Relaxed surfaces of ReSc6N8 (Fm-3m)

Miller indices refer to the conventional cell with roughly a = 8.9 Å. A slab's termination, or an adsorbate's site, needn't be the most stable one. Unless it was free, the lattice is the bulk crystal's, which may come from another functional.

A (100) slab (24 N, 3 Re and 18 Sc atoms), relaxed in r2SCAN with the first 15 atoms held:
45
Lattice="6.2869 0 0 0 6.2869 0 0 0 26.2059" pbc="T T F"
N 3.143 3.143 11.896
N 3.143 0 12.088
Sc 1.572 1.572 12.088
Sc 4.715 1.572 12.088
N 0 3.143 12.088
Sc 1.572 4.715 12.088
Sc 4.715 4.715 12.088
N 0 0 12.28
Re 0 0 14.31
Sc 3.143 0 14.31
N 1.436 1.436 14.31
N 4.851 1.436 14.31
Sc 0 3.143 14.31
N 1.436 4.851 14.31
N 4.851 4.851 14.31
N 0 0 7.417
N 3.143 0 7.731
Sc 1.528 1.528 7.714
Sc 4.759 1.528 7.714
N 0 3.143 7.731
Sc 1.528 4.759 7.714
Sc 4.759 4.759 7.714
N 3.143 3.143 7.778
Sc 3.143 0 9.862
N 1.71 1.71 9.86
N 4.577 1.71 9.86
Sc 0 3.143 9.862
Re 3.143 3.143 9.885
N 1.71 4.577 9.86
N 4.577 4.577 9.86
N 0 0 16.444
Sc 1.529 1.529 16.508
Sc 4.758 1.529 16.508
Sc 1.529 4.758 16.508
Sc 4.758 4.758 16.508
N 3.143 0 16.583
N 0 3.143 16.583
N 3.143 3.143 16.612
Re 3.143 3.143 18.448
N 1.776 1.776 18.741
N 4.511 1.776 18.741
N 1.776 4.511 18.741
N 4.511 4.511 18.741
Sc 3.143 0 18.765
Sc 0 3.143 18.765
